Relaxed surfaces of Cu2CdGeSe4 (I-42m)

Miller indices refer to the conventional cell with roughly a = 5.8 Å, c = 11.2 Å. A slab's termination, or an adsorbate's site, needn't be the most stable one. Unless it was free, the lattice is the bulk crystal's, which may come from another functional.

A (110) slab with H added as an adsorbate (3 Cd, 6 Cu, 3 Ge, 1 H and 12 Se atoms, net moment 0.8 μB), relaxed in r2SCAN with the first 14 atoms held:
25
Lattice="6.8819 0 0 -2.0393 6.5728 0 0 0 26.6262" pbc="T T F"
Se 1.444 4.055 5.83
Cu -0.61 3.792 6.644
Se 2.572 0.861 7.769
Ge 2.231 3.237 7.834
Se 4.578 3.924 8.105
Cd -1.73 6.451 8.44
Se 1.174 4.128 9.835
Cu 1.179 6.572 9.903
Cu 5.838 3.253 10.06
Se 5.528 0.867 10.193
Se 2.225 0.554 12.063
Cd 2.328 3.224 12.063
Se 4.836 4.147 12.063
Ge 4.715 6.551 12.063
Se 5.55 0.857 13.939
Cu 5.728 3.286 14.151
Se 1.124 4.099 14.229
Cu 1.274 6.52 14.152
Se 4.558 4.011 16.142
Se 2.484 0.779 16.215
Ge 2.275 3.148 16.159
Cd 6.778 0.167 16.28
Cu -0.689 2.708 17.311
H 5.657 1.211 17.385
Se 1.107 3.934 18.012

A (110) slab with H added as an adsorbate (3 Cd, 6 Cu, 3 Ge, 1 H and 12 Se atoms, net moment 1 μB), relaxed in r2SCAN with the first 14 atoms held:
25
Lattice="6.8819 0 0 -2.0393 6.5728 0 0 0 26.6262" pbc="T T F"
Se 1.444 4.055 5.83
Cu -0.61 3.792 6.644
Se 2.572 0.861 7.769
Ge 2.231 3.237 7.834
Se 4.578 3.924 8.105
Cd -1.73 6.451 8.44
Se 1.174 4.128 9.835
Cu 1.179 6.572 9.903
Cu 5.838 3.253 10.06
Se 5.528 0.867 10.193
Se 2.225 0.554 12.063
Cd 2.328 3.224 12.063
Se 4.836 4.147 12.063
Ge 4.715 6.551 12.063
Se 5.564 0.847 13.957
Cu -0.998 3.257 14.054
Cu 1.195 6.543 14.22
Se 1.202 4.124 14.282
Cd -1.615 6.364 15.602
Se 4.712 3.862 16.111
Se 2.627 0.824 16.384
Ge 2.242 3.246 16.435
Cu -0.606 3.522 17.686
Se 1.157 3.303 19.068
H 1.347 4.761 19.129

A (110) slab with H added as an adsorbate (3 Cd, 6 Cu, 3 Ge, 1 H and 12 Se atoms), relaxed in r2SCAN with the first 14 atoms held:
25
Lattice="6.8819 0 0 -2.0393 6.5728 0 0 0 26.6262" pbc="T T F"
Se 1.444 4.055 5.83
Cu -0.61 3.792 6.644
Se 2.572 0.861 7.769
Ge 2.231 3.237 7.834
Se 4.578 3.924 8.105
Cd -1.73 6.451 8.44
Se 1.174 4.128 9.835
Cu 1.179 6.572 9.903
Cu 5.838 3.253 10.06
Se 5.528 0.867 10.193
Se 2.225 0.554 12.063
Cd 2.328 3.224 12.063
Se 4.836 4.147 12.063
Ge 4.715 6.551 12.063
Se 5.605 0.865 13.981
Cu 1.423 6.405 14.015
Cu 5.635 3.315 14.193
Se 1.065 4.044 14.282
Se 2.267 0.761 15.904
Ge 2.218 3.22 16.222
Se 4.46 4.077 16.18
Cd 6.291 0.347 16.611
H 3.04 0.542 17.141
Cu -0.781 2.91 17.268
Se 1.175 3.555 18.246

A (110) slab (3 Cd, 6 Cu, 3 Ge and 12 Se atoms), relaxed in r2SCAN with the first 14 atoms held:
24
Lattice="6.8819 0 0 -2.0393 6.5728 0 0 0 26.6262" pbc="T T F"
Se 1.444 4.055 5.83
Cu -0.61 3.792 6.644
Se 2.572 0.861 7.769
Ge 2.231 3.237 7.834
Se 4.578 3.924 8.105
Cd -1.73 6.451 8.44
Se 1.174 4.128 9.835
Cu 1.179 6.572 9.903
Cu 5.838 3.253 10.06
Se 5.528 0.867 10.193
Se 2.225 0.554 12.063
Cd 2.328 3.224 12.063
Se 4.836 4.147 12.063
Ge 4.715 6.551 12.063
Se 5.529 0.867 13.935
Cu 5.841 3.249 14.063
Cu 1.171 6.572 14.231
Se 1.174 4.127 14.291
Cd -1.725 6.438 15.677
Se 4.575 3.915 16.018
Ge 2.227 3.238 16.293
Se 2.565 0.862 16.364
Cu -0.622 3.809 17.493
Se 1.44 4.07 18.291
